Relaxed crystal structures

La2CuNiO5 (C2/c), relaxed in r2SCAN+U:
{"group": "C2/c", "cell": {"a": 7.917, "b": 7.959, "c": 7.45, "beta": 95.31}, "sites": [["La", "8f", 0.2486, 0.2652, 0.2493], ["Ni", "4a", 0, 0, 0], ["Cu", "4b", 0, 0.5, 0], ["O", "4e", 0, -0.063, 0.25], ["O", "8f", 0.2655, 0.0375, 0.0308], ["O", "8f", -0.0336, 0.2638, 0.0438]]}

Cu2Ni3O5 (C2/m), relaxed in r2SCAN+U:
{"group": "C2/m", "cell": {"a": 5.328, "b": 2.863, "c": 12.472, "beta": 98.77}, "sites": [["Cu", "4i", 0.4412, 0, 0.1033], ["Ni", "4i", 0.2674, 0, 0.3042], ["Ni", "2c", 0, 0, 0.5], ["O", "2a", 0, 0, 0], ["O", "4i", 0.9181, 0, 0.2101], ["O", "4i", 0.6332, 0, 0.4022]]}

La2CuNiO5 (P2/c), relaxed in r2SCAN+U:
{"group": "P2/c", "cell": {"a": 5.391, "b": 7.884, "c": 7.884, "beta": 135.59}, "sites": [["La", "4g", 0.502, 0.2251, 0.499], ["Ni", "2a", 0, 0, 0], ["Cu", "2c", 0, 0.5, 0], ["O", "2e", 0, -0.0302, 0.25], ["O", "2f", 0.5, -0.0249, 0.25], ["O", "2e", 0, 0.5524, 0.25], ["O", "4g", 0.0433, 0.267, 0.0625]]}

La2CuNiO5 (C2/m), relaxed in r2SCAN+U:
{"group": "C2/m", "cell": {"a": 7.467, "b": 7.916, "c": 7.932, "beta": 93.38}, "sites": [["La", "4i", 0.0004, 0, 0.2672], ["La", "4i", 0.4984, 0, 0.7325], ["Cu", "4e", 0.25, 0.25, 0], ["Ni", "4f", 0.25, 0.25, 0.5], ["O", "4h", 0, 0.3119, 0.5], ["O", "4i", 0.1968, 0, 0.5247], ["O", "4i", 0.2657, 0, 0.965], ["O", "8j", 0.2285, 0.2204, 0.2326]]}

CuNiO2 (Cmcm), relaxed in r2SCAN+U:
{"group": "Cmcm", "cell": {"a": 2.818, "b": 5.47, "c": 10.056}, "sites": [["Ni", "4a", 0, 0, 0], ["Cu", "4c", 0, 0.7985, 0.25], ["O", "8f", 0, 0.3102, 0.1146]]}
